Relaxed structures from a DFT study of an ordered monolayer of the phosphonic acid C11H26NO3P (R-PO(OH)2 → RPO3H* + ½ H2, R = 11-aminoundecyl) on bare Ru(0001)

They can include metastable forms, forms that only their symmetry keeps from distorting, and reference structures, such as a clean host or a free molecule. Many lattices were held, and may come from another functional. Learned potentials proposed many of the starting structures, and made any amorphous part.

A slab (22 C, 50 H, 2 N, 6 O, 2 P and 28 Ru atoms), relaxed in rev-vdW-DF2 with the first 14 atoms held:
110
Lattice="-9.4395 2.3357 0 0 -4.6713 0 0 0 42" pbc="T T F"
Ru -5.394 -3.114 1
Ru -2.697 -3.114 1
Ru 0 -3.114 1
Ru -6.742 -0.779 1
Ru -4.045 -0.779 1
Ru -1.349 -0.779 1
Ru -8.091 1.557 1
Ru -1.349 -3.893 3.126
Ru -8.091 -1.557 3.126
Ru -5.394 -1.557 3.126
Ru -2.697 -1.557 3.126
Ru 0 -1.557 3.126
Ru -6.742 0.779 3.126
Ru -4.045 0.779 3.126
Ru -5.396 -3.116 5.265
Ru -2.688 -3.114 5.282
Ru -0.002 -3.116 5.287
Ru -6.744 -0.78 5.27
Ru -4.043 -0.783 5.272
Ru -1.341 -0.775 5.294
Ru -8.089 1.555 5.276
Ru -8.068 -1.563 7.339
Ru -5.427 -1.562 7.328
Ru -2.693 -1.554 7.329
Ru -9.415 0.771 7.341
Ru -6.74 0.778 7.289
Ru -4.054 0.779 7.306
Ru -1.346 -3.892 7.357
O -4.02 0.728 9.446
O -5.487 -1.414 9.479
O -1.315 -3.771 9.552
O -2.933 -1.58 9.63
O -9.195 0.645 9.553
H -3.149 -2.576 9.707
O -8.222 -1.68 9.691
H -8.484 2.001 9.759
P -4.25 -0.689 9.976
P -0.058 -3.099 10.078
H -5.569 1.241 11.519
C -4.317 -0.519 11.761
C -0.065 -3.037 11.894
H -1.324 -1.278 11.983
H -6.442 -0.215 11.998
H -3.366 -0.046 12.064
H -4.356 -1.514 12.237
H -8.541 -0.241 12.179
C -5.509 0.351 12.175
H -0.044 -4.077 12.27
H -2.179 -2.782 12.31
C -1.231 -2.247 12.507
H -6.585 -2.084 13.423
C -5.408 0.782 13.634
H -4.441 -3.371 13.789
H -7.509 1.177 13.946
C -1.067 -2.007 14.015
C -6.541 -2.974 14.081
H -2.278 -0.219 14.061
H -0.104 -1.492 14.194
H -5.371 -0.109 14.288
H -0.99 -2.978 14.545
H -3.163 -1.687 14.476
C -2.195 -1.169 14.624
H -7.554 -0.716 15.378
C -6.397 -2.539 15.536
H -5.421 -2.033 15.669
H -8.489 -2.127 15.876
H -3.212 -3.706 16.039
C -7.514 -1.62 16.016
C -2.023 -0.841 16.111
H -6.355 1.236 16.185
H -1.053 -0.331 16.264
H -4.118 -0.469 16.519
H -1.967 -1.777 16.699
C -3.147 0.046 16.654
H -8.532 0.603 17.335
C -7.36 -1.21 17.478
H -6.385 -0.702 17.614
H -0.013 -3.155 17.828
H -4.17 -2.422 17.996
C -8.483 -0.303 17.971
H -7.313 -2.117 18.112
C -2.99 0.437 18.125
H -2.022 -3.716 18.266
H -5.088 0.825 18.481
C -4.119 -3.331 18.627
H -2.937 -0.472 18.753
H -0.115 -0.447 19.273
C -8.338 0.108 19.435
H -7.378 0.644 19.566
H -1.008 -1.884 19.774
C -0.05 -1.348 19.914
H -5.207 -1.142 19.932
C -3.987 -2.922 20.096
H -8.264 -0.793 20.073
H -3.038 -2.374 20.249
H -6.107 -2.577 20.431
C -5.146 -2.046 20.57
H -3.917 0.843 20.727
H -1.232 -3.996 21.182
C -9.377 1.418 21.372
H -8.433 1.985 21.521
N -1.14 -0.163 21.766
H -6.291 0.009 21.863
C -5.033 -1.619 22.029
H -9.312 0.521 22.015
H -4.073 -1.077 22.172
N -6.224 -0.846 22.425
H -4.988 -2.518 22.671
H -1.056 0.171 22.729
H -6.148 -0.542 23.399

A slab (22 C, 50 H, 2 N, 6 O, 2 P and 28 Ru atoms), relaxed in rev-vdW-DF2 with the first 14 atoms held:
110
Lattice="-9.4395 2.3357 0 0 -4.6713 0 0 0 42" pbc="T T F"
Ru -5.394 -3.114 1
Ru -2.697 -3.114 1
Ru 0 -3.114 1
Ru -6.742 -0.779 1
Ru -4.045 -0.779 1
Ru -1.349 -0.779 1
Ru -8.091 1.557 1
Ru -1.349 -3.893 3.126
Ru -8.091 -1.557 3.126
Ru -5.394 -1.557 3.126
Ru -2.697 -1.557 3.126
Ru 0 -1.557 3.126
Ru -6.742 0.779 3.126
Ru -4.045 0.779 3.126
Ru -5.389 -3.109 5.26
Ru -2.691 -3.123 5.282
Ru -9.438 -0.78 5.294
Ru -6.74 -0.785 5.272
Ru -4.05 -0.781 5.266
Ru -1.342 -0.777 5.287
Ru -8.096 1.559 5.279
Ru -8.066 -1.563 7.345
Ru -5.383 -1.57 7.287
Ru -2.715 -1.574 7.313
Ru -9.42 0.781 7.349
Ru -6.72 0.788 7.312
Ru -4.069 0.769 7.331
Ru -1.352 -3.896 7.352
O -1.516 -3.867 9.541
O -7.934 -1.48 9.495
O -4.13 0.515 9.545
O -2.582 -1.501 9.554
O -9.295 0.733 9.551
O -6.755 0.795 9.577
H -1.629 -1.827 9.675
H -5.824 0.469 9.781
P -8.077 -0.064 10.018
P -2.747 0.053 10.013
H -4.087 -1.835 11.608
C -7.99 -0.088 11.832
C -2.784 -0.105 11.805
H -9.277 -1.81 11.99
H -7.033 -0.584 12.078
H -1.83 -0.58 12.092
H -4.901 -0.372 12.168
H -7.918 0.957 12.186
H -2.797 -3.774 12.265
H -0.651 -2.62 12.334
C -3.97 -0.958 12.272
C -9.148 -0.839 12.502
H -5.016 -3.207 13.515
C -3.806 -1.423 13.715
H -2.842 -1.96 13.814
C -8.932 -1.067 14.005
H -5.899 -1.794 14.097
H -0.731 -0.497 14.104
C -4.936 -2.331 14.188
H -7.973 -1.6 14.152
H -3.727 -0.548 14.386
H -1.576 -3.681 14.536
H -8.819 -0.094 14.523
C -0.614 -4.216 14.657
H -5.913 0.053 15.46
C -4.751 -2.799 15.628
H -3.774 -3.313 15.722
H -6.837 1.456 16
C -0.402 -4.539 16.139
H -1.608 -1.661 16.103
C -5.86 0.946 16.114
H -4.686 -1.92 16.296
H -8.873 1.948 16.265
H -2.488 -0.218 16.607
H -0.319 -3.601 16.722
C -1.518 -0.742 16.716
H -6.844 -1.309 17.414
C -5.682 0.51 17.566
H -4.705 0.002 17.679
H -7.771 0.102 17.922
H -2.522 -2.935 18.08
C -6.797 -0.408 18.056
H -5.627 -3.266 18.215
C -1.324 -1.134 18.181
H -0.354 -1.657 18.294
H -3.41 -1.508 18.615
C -2.44 -2.033 18.717
H -1.249 -0.225 18.807
H -7.841 -2.628 19.361
C -6.647 -0.831 19.517
H -5.683 -1.359 19.648
H -8.757 -1.195 19.824
C -7.797 -1.717 19.988
H -3.503 0.456 20.036
C -2.248 -2.457 20.174
H -6.583 0.071 20.157
H -1.296 -3.013 20.275
C -3.379 -3.339 20.703
H -4.342 -2.791 20.66
H -2.139 -1.559 20.811
H -8.957 0.903 21.328
C -7.712 -2.121 21.456
H -6.753 -2.663 21.629
N -8.905 1.788 21.841
H -4.381 -0.812 21.996
C -3.142 -3.838 22.134
H -7.673 -1.214 22.087
H -2.168 0.313 22.171
N -4.171 -0.067 22.667
H -3.061 -2.977 22.821
H -5.045 0.438 22.833
H -8.897 1.557 22.837

A slab (22 C, 50 H, 2 N, 6 O, 2 P and 28 Ru atoms), relaxed in rev-vdW-DF2 with the first 14 atoms held:
110
Lattice="-9.4395 2.3357 0 0 -4.6713 0 0 0 42" pbc="T T F"
Ru -5.394 -3.114 1
Ru -2.697 -3.114 1
Ru 0 -3.114 1
Ru -6.742 -0.779 1
Ru -4.045 -0.779 1
Ru -1.349 -0.779 1
Ru -8.091 1.557 1
Ru -1.349 -3.893 3.126
Ru -8.091 -1.557 3.126
Ru -5.394 -1.557 3.126
Ru -2.697 -1.557 3.126
Ru 0 -1.557 3.126
Ru -6.742 0.779 3.126
Ru -4.045 0.779 3.126
Ru -5.394 -3.115 5.282
Ru -2.693 -3.119 5.273
Ru -9.438 -0.783 5.276
Ru -6.742 -0.775 5.28
Ru -4.048 -0.783 5.283
Ru -1.344 -0.781 5.273
Ru -8.087 1.555 5.279
Ru -1.348 -3.896 7.298
Ru -8.087 -1.57 7.343
Ru -5.404 -1.562 7.341
Ru -2.681 -1.554 7.33
Ru -0.013 -1.568 7.34
Ru -6.743 0.765 7.309
Ru -4.034 0.776 7.341
O -7.974 -1.799 9.452
O -5.379 -1.676 9.473
O -0.081 -1.548 9.491
O -2.834 -1.453 9.601
O -3.855 0.905 9.571
H -3.042 -0.459 9.727
P -4.134 -2.334 10.034
H -0.629 -2.998 10.126
P -9.048 2.082 10.179
O -0.858 -3.943 10.43
H -7.629 0.794 11.486
C -4.19 -2.209 11.842
C -8.441 1.492 11.771
H -4.798 -1.308 12.046
H -2.254 -1.278 12.082
H -4.767 -3.075 12.214
H -9.242 0.866 12.206
H -7.197 -1.492 12.318
H -2.244 -3.021 12.377
C -2.831 -2.099 12.544
C -7.932 -2.166 12.795
H -8.764 -1.526 13.146
H -6.47 1.137 13.597
C -2.975 -1.828 14.042
C -7.292 1.776 13.978
H -3.592 -0.917 14.191
H -1.083 -0.806 14.282
H -8.029 1.072 14.412
H -3.532 -2.659 14.518
H -1.011 -2.553 14.579
C -1.632 -1.649 14.748
H -6.026 -1.271 14.655
C -6.746 -1.995 15.083
H -7.567 -1.386 15.512
H -5.251 1.266 15.748
C -6.067 -2.8 16.191
C -1.758 -1.407 16.252
H -2.34 -0.48 16.433
H -9.267 1.871 16.547
H -6.786 1.139 16.606
H -2.345 -2.231 16.702
H -9.261 0.109 16.732
H -4.8 -1.197 16.914
C -0.408 -1.313 16.962
C -5.5 -1.95 17.326
H -6.319 -1.37 17.797
H -3.955 -3.345 17.92
C -4.787 -2.782 18.391
C -0.515 -1.166 18.48
H -1.041 -0.222 18.728
H -7.975 -2.69 18.827
H -5.481 1.121 18.783
H -1.148 -1.984 18.877
H -8.062 0.213 18.868
H -3.57 -1.164 19.162
C -8.596 1.134 19.18
C -4.243 -1.952 19.552
H -5.082 -1.414 20.038
H -2.653 -3.308 20.111
C -3.503 -2.787 20.596
C -8.679 1.16 20.706
H -4.171 -3.587 20.967
H -6.813 0.1 20.979
H -9.342 0.343 21.049
H -9.158 2.099 21.044
H -6.662 -2.808 21.098
H -2.323 -1.151 21.407
C -7.312 1.009 21.376
C -2.982 -1.96 21.772
H -1.38 -3.308 22.302
H -3.835 -1.454 22.27
C -2.221 -2.79 22.8
C -7.377 0.9 22.903
H -2.885 -3.594 23.185
H -5.631 -0.152 23.208
H -8.053 0.071 23.179
H -7.835 1.812 23.326
H -5.455 -3.206 23.414
N -6.093 0.683 23.58
N -1.659 -1.933 23.85
H -2.409 -1.51 24.405
H -1.094 -2.485 24.5

A slab (22 C, 50 H, 2 N, 6 O, 2 P and 28 Ru atoms), relaxed in rev-vdW-DF2 with the first 14 atoms held:
110
Lattice="-5.394 -4.6713 0 1.3485 -7.007 0 0 0 42" pbc="T T F"
Ru -4.045 -10.121 1
Ru -2.697 -7.786 1
Ru 0 -7.786 1
Ru -4.045 -5.45 1
Ru -1.348 -5.45 1
Ru -2.697 -3.114 1
Ru 0 -3.114 1
Ru -4.045 -8.564 3.126
Ru -1.348 -8.564 3.126
Ru -2.697 -6.228 3.126
Ru 0 -6.228 3.126
Ru -4.045 -3.893 3.126
Ru -1.348 -3.893 3.126
Ru 0 -1.557 3.126
Ru -4.045 -10.128 5.291
Ru -2.689 -7.786 5.272
Ru 0.001 -7.789 5.271
Ru -1.35 -5.452 5.282
Ru -4.042 -5.45 5.282
Ru -2.699 -3.112 5.268
Ru 0.009 -3.11 5.279
Ru -4.016 -8.57 7.332
Ru -1.348 -8.567 7.293
Ru -2.698 -6.25 7.345
Ru -0.024 -6.249 7.34
Ru -4.024 -3.872 7.349
Ru -1.34 -3.87 7.309
Ru -0.018 -1.556 7.337
O -1.198 -3.864 9.385
O -2.858 -6.255 9.48
O -4.073 -8.806 9.647
O -0.115 -6.225 9.58
O -3.937 -3.886 9.621
H -3.38 -9.562 9.742
H 0.665 -7.539 9.72
O 0.007 -1.295 9.65
P -0.143 -4.748 10.007
P -3.931 -5.362 10.058
H -2.188 -3.401 11.64
H -0.762 -2.411 11.663
C -0.342 -4.532 11.795
C -3.867 -5.528 11.872
H -4.121 -6.581 12.085
C -1.204 -3.307 12.126
H -0.783 -5.457 12.209
H -2.819 -5.394 12.178
H 0.657 -4.431 12.247
H -3.163 -10.535 12.304
H 0.917 -7.041 12.269
C -4.786 -4.554 12.613
H -1.956 -9.159 13.475
H -0.607 -8.031 13.473
C -1.37 -3.1 13.626
C -0.976 -8.959 13.948
C -4.749 -4.631 14.147
H -1.739 -4.033 14.097
H -0.383 -2.913 14.094
H -4.006 -9.582 14.394
H 0.053 -6.053 14.399
H -5.054 -5.638 14.484
H -3.712 -4.494 14.504
C 1.083 -5.904 14.774
H -3.132 -7.829 15.314
H -1.807 -6.667 15.296
C -1.168 -8.732 15.443
C -2.148 -7.607 15.772
H -2.863 -2.665 15.913
H -1.536 -1.51 15.91
C 1.04 -5.841 16.304
H -0.926 -4.947 16.384
H 0.389 -3.781 16.35
H -3.34 -10.327 16.703
H 0.732 -6.819 16.717
C 0.083 -4.748 16.792
H -4.302 -6.52 17.199
H -2.998 -5.336 17.16
C -2.32 -7.39 17.273
C -3.312 -6.285 17.635
H -2.642 -8.339 17.742
H -1.336 -7.16 17.723
H -0.706 -2.536 18.243
C -0.021 -4.587 18.31
H -2.003 -3.723 18.271
H -4.419 -9.022 18.729
C -1.013 -3.492 18.708
H -0.316 -5.544 18.779
C -3.446 -6.088 19.145
H -4.148 -4.037 19.098
H -0.049 -0.563 19.116
C -4.449 -5.005 19.542
H -3.732 -7.045 19.617
H -2.453 -5.846 19.566
H -1.792 -9.391 20.059
H -0.469 -8.226 20.093
C -1.171 -3.284 20.216
C -2.168 -2.169 20.537
H -1.495 -4.23 20.688
H -0.187 -3.051 20.663
H -3.942 -9.919 21.104
C -4.579 -4.851 21.055
N 1.15 -6.179 21.413
H -4.89 -5.814 21.492
H -3.575 -4.634 21.477
H -1.568 -6.968 21.834
C -1.055 -8.937 22.024
N -2.003 -7.825 22.196
H 1.068 -6.115 22.431
H -2.843 -2.83 22.489
H -1.426 -1.76 22.525
H -2.194 -7.661 23.187

A slab (11 C, 25 H, 1 N, 3 O, 1 P and 16 Ru atoms), relaxed in rev-vdW-DF2 with the first 8 atoms held:
57
Lattice="-5.394 0 0 0 -4.6713 0 0 0 42" pbc="T T F"
Ru -2.697 -3.114 1
Ru 0 -3.114 1
Ru -4.045 -0.779 1
Ru -1.349 -0.779 1
Ru -4.045 -3.893 3.126
Ru -1.349 -3.893 3.126
Ru -2.697 -1.557 3.126
Ru 0 -1.557 3.126
Ru -5.392 -3.119 5.27
Ru -2.702 -3.116 5.269
Ru -4.045 -0.781 5.272
Ru -1.345 -0.789 5.273
Ru -4.045 -3.895 7.295
Ru -1.359 -3.903 7.32
Ru -5.365 -1.563 7.342
Ru -2.714 -1.562 7.34
O -1.526 -3.986 9.493
O -5.323 -1.372 9.493
O -2.47 -1.639 9.735
H -2.198 -2.631 9.776
P -1.182 -0.709 10.041
H -4.911 -3.653 11.465
C -1.022 -0.517 11.826
H -4.266 -0.516 12.056
H -1.894 -4.598 12.157
C -5.1 -4.474 12.184
H -1.089 -1.505 12.314
H -3.4 -2.633 13.242
C -5.114 -3.905 13.604
H -0.5 -3.123 13.674
C -3.768 -3.321 14.032
H -3.022 -4.137 14.101
H -0.024 -0.02 14.323
H -2 -1.453 15.035
H -4.519 -1.721 15.28
C -3.821 -2.575 15.365
C -2.455 -2.072 15.835
H -1.775 -2.935 15.973
H -4.252 -3.238 16.141
H -0.659 -0.189 16.796
H -3.172 -0.38 16.977
C -2.513 -1.258 17.127
C -1.138 -0.785 17.599
H -0.481 -1.663 17.755
H -2.987 -1.858 17.928
H -4.74 -3.527 18.527
H -1.842 -3.749 18.728
C -1.182 -4.624 18.881
C -5.192 -4.147 19.324
H -4.524 -0.349 19.461
H -1.652 -0.556 19.684
H -0.527 -2.486 20.502
C -5.217 -3.332 20.612
H -3.194 -3.531 20.945
N -3.884 -2.775 20.895
H -0.218 -3.972 21.433
H -3.872 -2.305 21.804

A slab (11 C, 25 H, 1 N, 3 O, 1 P and 16 Ru atoms), relaxed in rev-vdW-DF2 with the first 8 atoms held:
57
Lattice="-5.394 0 0 0 -4.6713 0 0 0 42" pbc="T T F"
Ru -2.697 -3.114 1
Ru 0 -3.114 1
Ru -4.045 -0.779 1
Ru -1.349 -0.779 1
Ru -4.045 -3.893 3.126
Ru -1.349 -3.893 3.126
Ru -2.697 -1.557 3.126
Ru 0 -1.557 3.126
Ru -2.691 -3.118 5.268
Ru -0.003 -3.117 5.273
Ru -4.05 -0.791 5.274
Ru -1.347 -0.781 5.273
Ru -4.036 -3.905 7.318
Ru -1.346 -3.894 7.295
Ru -2.679 -1.564 7.335
Ru -0.031 -1.561 7.356
O -3.837 -3.989 9.492
O -2.894 -1.652 9.648
O -0.051 -1.359 9.553
H -3.168 -2.643 9.716
P -4.16 -0.717 10.039
H -2.315 -4.031 11.613
C -4.116 -0.563 11.838
H -4.913 -4.511 12.09
H -4.402 -1.529 12.292
C -2.747 -0.072 12.342
H -2.043 -0.925 12.374
H -0.992 -2.946 13.401
H -3.514 -3.196 13.64
C -2.819 -4.056 13.706
C -1.457 -3.565 14.196
H -0.783 -4.431 14.341
H -3.261 -0.07 14.457
H -5.045 -1.711 15.176
H -2.176 -1.867 15.327
C -1.524 -2.748 15.486
C -0.155 -2.283 15.981
H -4.907 -3.165 16.17
H -2.018 -3.346 16.278
H -3.721 -0.425 16.937
H -0.85 -0.531 17.047
C -0.221 -1.421 17.242
C -4.242 -0.977 17.745
H -3.618 -1.869 17.947
H -0.743 -1.984 18.042
H -2.388 -3.808 18.657
H -4.916 -3.876 18.785
C -4.296 -0.098 18.995
C -2.915 -4.33 19.481
H -2.302 -0.546 19.726
H -4.819 -0.638 19.809
H -1.109 -2.547 20.385
H -3.599 -2.533 20.473
C -2.958 -3.405 20.702
N -1.66 -2.909 21.169
H -3.439 -3.927 21.547
H -1.115 -3.668 21.586

A slab (11 C, 25 H, 1 N, 3 O, 1 P and 16 Ru atoms), relaxed in rev-vdW-DF2 with the first 8 atoms held:
57
Lattice="2.697 4.6713 0 -2.697 4.6713 0 0 0 42" pbc="T T F"
Ru 0 1.557 1
Ru -1.348 3.893 1
Ru 1.348 3.893 1
Ru 0 6.228 1
Ru 0 3.114 3.126
Ru -1.349 5.45 3.126
Ru 1.348 5.45 3.126
Ru 0 7.786 3.126
Ru 0.006 1.558 5.284
Ru -1.347 3.891 5.276
Ru 1.35 3.892 5.272
Ru -0.01 6.231 5.271
Ru 0.01 3.111 7.341
Ru -1.354 5.431 7.349
Ru 1.336 5.466 7.314
Ru 0.001 7.784 7.289
O 0.11 3.021 9.532
O -1.475 5.334 9.552
O 1.347 5.622 9.587
H 1.071 4.698 9.846
P 0.108 1.573 10.031
H 0.953 7.568 11.586
C 0.033 1.669 11.835
H 0.844 2.364 12.117
H 0.285 0.689 12.273
C 1.369 6.865 12.332
H 0.654 6.023 12.39
H -0.515 8.438 13.469
H -0.628 3.824 13.557
C -1.236 2.905 13.683
C 0.092 7.946 14.256
H -0.687 2.278 14.411
H -0.458 7.021 14.519
H -2.005 5.129 15.186
H 0.856 4.977 15.251
C 0.165 8.868 15.472
C 1.492 4.549 16.051
H -1.908 3.729 16.257
H 0.98 3.621 16.375
H -0.642 1.792 16.882
H -0.464 6.264 17.008
C 1.561 5.531 17.22
C 0.192 5.87 17.809
H 2.212 5.118 18.014
H -0.295 4.937 18.158
H 0.714 7.813 18.602
H 0.908 2.91 18.751
C 0.247 6.875 18.961
C -1.131 7.181 19.546
H 0.913 6.496 19.759
H -1.611 6.247 19.895
H 2.097 4.435 20.381
H -0.34 4.175 20.552
C 1.601 3.494 20.711
N 0.248 3.701 21.245
H -0.47 7.751 21.521
H 0.272 4.307 22.069

A slab (11 C, 25 H, 1 N, 3 O, 1 P and 16 Ru atoms), relaxed in rev-vdW-DF2 with the first 8 atoms held:
57
Lattice="-5.394 0 0 0 -4.6713 0 0 0 42" pbc="T T F"
Ru -2.697 -3.114 1
Ru 0 -3.114 1
Ru -4.045 -0.779 1
Ru -1.349 -0.779 1
Ru -4.045 -3.893 3.126
Ru -1.349 -3.893 3.126
Ru -2.697 -1.557 3.126
Ru 0 -1.557 3.126
Ru -2.702 -3.129 5.277
Ru 0 -3.116 5.273
Ru -4.043 -0.787 5.27
Ru -1.344 -0.783 5.26
Ru -1.323 -3.902 7.305
Ru -2.661 -1.559 7.334
Ru -0.004 -1.559 7.308
Ru -4.065 -3.902 7.363
O -2.333 -1.221 9.402
O -4.128 -4.013 9.539
H -4.374 -2.552 10.218
P -3.437 -0.546 10.228
O -4.524 -1.633 10.635
H -2.057 -3.731 11.369
C -2.697 -4.56 11.73
H -1.226 -1.47 11.841
H -3.496 -4.102 12.342
C -1.856 -0.887 12.534
H -0.331 -4.104 12.977
H -2.517 -1.599 13.06
C -0.949 -0.166 13.532
H -4.823 -1.699 13.605
H -1.56 -4.24 14.236
C -0.034 -1.105 14.318
H -3.885 -4.31 14.72
H -0.646 -1.835 14.881
C -4.507 -0.362 15.285
H -2.971 -1.885 15.423
H -5.12 -4.42 15.975
C -3.598 -1.277 16.105
H -2.075 -4.464 16.509
H -4.217 -2.001 16.669
C -2.701 -0.51 17.076
H -1.16 -2.019 17.266
H -3.334 -4.561 17.74
C -1.798 -1.401 17.928
H -0.312 -4.552 18.313
H -2.42 -2.121 18.494
C -0.913 -0.61 18.893
H -4.759 -2.118 19.057
H -1.55 -0.01 19.571
C -5.368 -1.481 19.728
H -3.903 -4.587 19.979
H -0.561 -2.171 20.363
C -4.429 -0.654 20.614
H -2.924 -2.054 20.761
H -5.026 -0.066 21.333
N -3.419 -1.398 21.373
H -3.854 -1.962 22.106

A slab (11 C, 25 H, 1 N, 3 O, 1 P and 20 Ru atoms), relaxed in rev-vdW-DF2 with the first 10 atoms held:
61
Lattice="-6.7425 -2.3357 0 0 -4.6713 0 0 0 42" pbc="T T F"
Ru -4.045 -5.45 1
Ru -5.394 -3.114 1
Ru -2.697 -3.114 1
Ru 0 -3.114 1
Ru -1.349 -0.779 1
Ru -5.394 -6.228 3.126
Ru -4.045 -3.893 3.126
Ru -1.349 -3.893 3.126
Ru -2.697 -1.557 3.126
Ru 0 -1.557 3.126
Ru -6.74 -5.457 5.276
Ru -4.043 -5.457 5.27
Ru -5.395 -3.12 5.274
Ru -2.695 -3.121 5.272
Ru -1.346 -0.779 5.279
Ru -4.006 -3.892 7.309
Ru -2.712 -1.555 7.312
Ru -0.016 -1.567 7.339
Ru -5.352 -6.237 7.352
Ru -1.392 -3.899 7.357
O -5.274 -6.04 9.481
O -0.139 -1.653 9.495
O -1.042 -3.963 9.93
H -0.763 -0.278 9.89
P -6.49 -5.353 10.093
H -4.866 -3.372 11.25
H -3.988 -4.863 11.567
C -6.132 -5.044 11.831
C -4.822 -4.24 11.935
H -0.243 -2.15 12.256
H -6.062 -6.005 12.372
H -3.255 -2.115 12.738
H -2.385 -3.61 13.092
C -4.527 -3.755 13.353
C -3.218 -2.969 13.444
H -5.362 -3.12 13.711
H -4.488 -4.619 14.046
H -1.621 -0.833 14.262
H -0.771 -2.338 14.64
C -2.921 -2.461 14.854
C -1.607 -1.689 14.967
H -3.754 -1.814 15.192
H -2.903 -3.318 15.557
H -0.023 -4.218 15.797
H -5.916 -3.393 16.145
C -1.321 -1.176 16.379
C -0.003 -0.411 16.49
H -2.154 -5.197 16.709
H -1.307 -2.036 17.079
H -5.129 -5.299 17.293
H -4.294 -2.156 17.65
C -6.435 -2.252 17.903
C -5.112 -6.162 17.985
H -0.519 -3.939 18.256
H -6.403 -3.118 18.592
H -2.771 -5.42 19.037
C -4.785 -5.66 19.386
N -3.555 -4.851 19.37
H -5.606 -5.016 19.751
H -4.731 -1.861 20.071
H -3.311 -4.545 20.316

A slab (11 C, 25 H, 1 N, 3 O, 1 P and 20 Ru atoms), relaxed in rev-vdW-DF2 with the first 10 atoms held:
61
Lattice="-6.7425 -2.3357 0 0 -4.6713 0 0 0 42" pbc="T T F"
Ru -4.045 -5.45 1
Ru -5.394 -3.114 1
Ru -2.697 -3.114 1
Ru 0 -3.114 1
Ru -1.349 -0.779 1
Ru -5.394 -6.228 3.126
Ru -4.045 -3.893 3.126
Ru -1.349 -3.893 3.126
Ru -2.697 -1.557 3.126
Ru 0 -1.557 3.126
Ru -4.039 -5.455 5.268
Ru -5.392 -3.122 5.276
Ru -2.698 -3.117 5.268
Ru -0.002 -3.123 5.284
Ru -1.346 -0.784 5.277
Ru -6.727 -3.902 7.335
Ru -4.021 -3.892 7.306
Ru -2.722 -1.568 7.312
Ru -5.347 -6.234 7.353
Ru -1.389 -3.907 7.363
O -1.422 -4.086 9.53
O -6.569 -3.807 9.499
O -5.613 -6.158 9.724
H -5.889 -5.168 9.769
P -0.162 -0.08 10.06
H -5.219 -3.847 11.792
C -0.267 -0.26 11.849
H -1.144 -0.917 11.993
H -4.449 -6.145 12.223
H -0.531 -3.952 12.286
C -5.748 -3.19 12.506
H -2.945 -3.279 12.962
C -4.779 -2.138 13.043
H -6.059 -3.839 13.342
C -3.563 -2.765 13.725
H -5.315 -6.17 13.772
H -2.381 -0.949 13.819
H -3.904 -3.555 14.423
H -0.876 -2.905 14.401
C -2.707 -1.76 14.496
C -1.489 -2.392 15.169
H -0.268 -0.602 15.236
H -3.335 -1.27 15.267
H -5.558 -4.93 15.808
H -1.822 -3.189 15.86
C -0.612 -1.395 15.928
C -6.144 -4.395 16.583
H -4.888 -2.632 16.606
H -1.207 -0.877 16.705
H -3.442 -4.633 17.135
H -6.494 -5.175 17.286
C -5.224 -3.415 17.314
C -4.001 -4.099 17.925
H -2.691 -2.38 17.906
H -5.801 -2.888 18.098
H -4.333 -4.875 18.644
C -3.044 -3.14 18.624
N -1.862 -3.861 19.125
H -3.596 -2.591 19.419
H -1.186 -3.21 19.531
H -2.132 -4.511 19.868

A slab (11 C, 25 H, 1 N, 3 O, 1 P and 20 Ru atoms), relaxed in rev-vdW-DF2 with the first 10 atoms held:
61
Lattice="-6.7425 -2.3357 0 0 -4.6713 0 0 0 42" pbc="T T F"
Ru -4.045 -5.45 1
Ru -5.394 -3.114 1
Ru -2.697 -3.114 1
Ru 0 -3.114 1
Ru -1.349 -0.779 1
Ru -5.394 -6.228 3.126
Ru -4.045 -3.893 3.126
Ru -1.349 -3.893 3.126
Ru -2.697 -1.557 3.126
Ru 0 -1.557 3.126
Ru -6.736 -5.456 5.27
Ru -4.042 -5.451 5.276
Ru -5.385 -3.12 5.276
Ru -2.7 -3.113 5.281
Ru -1.349 -0.784 5.265
Ru -5.423 -6.227 7.34
Ru -1.355 -3.883 7.32
Ru -2.656 -1.556 7.322
Ru -0.054 -1.56 7.311
Ru -4.02 -3.897 7.382
O -5.747 -5.926 9.388
O -3.994 -4.004 9.556
P -4.717 -5.182 10.253
H -3.736 -2.473 10.332
O -3.652 -1.574 10.786
H -5.988 -3.508 11.232
H -0.599 -3.387 11.394
C -5.597 -4.456 11.647
C -0.021 -2.937 12.222
H -4.863 -4.183 12.426
H -1.302 -1.215 12.397
H -6.382 -6.106 12.84
H -2.714 -3.247 12.849
C -0.94 -2.034 13.048
H -3.392 -5.652 13.683
C -2.148 -2.742 13.655
H -0.355 -1.555 13.857
H -1.812 -3.538 14.347
H -4.896 -2.907 14.264
C -3.064 -1.764 14.393
C -4.288 -2.406 15.042
H -5.471 -5.264 15.112
H -2.477 -1.242 15.174
H -0.266 -0.18 15.629
H -3.962 -3.206 15.734
C -5.164 -6.077 15.798
C -6.406 -6.707 16.425
H -0.854 -2.565 16.512
H -4.558 -5.596 16.59
H -2.367 -4.525 16.978
H -6.099 -2.852 17.106
C -0.547 -3.385 17.189
C -1.785 -4.047 17.791
H -2.948 -2.227 17.873
H -6.698 -5.247 17.997
H -4.489 -4.059 18.309
H -1.488 -4.861 18.476
C -2.692 -3.077 18.541
N -3.87 -3.776 19.075
H -2.143 -2.645 19.396
H -4.414 -3.151 19.675
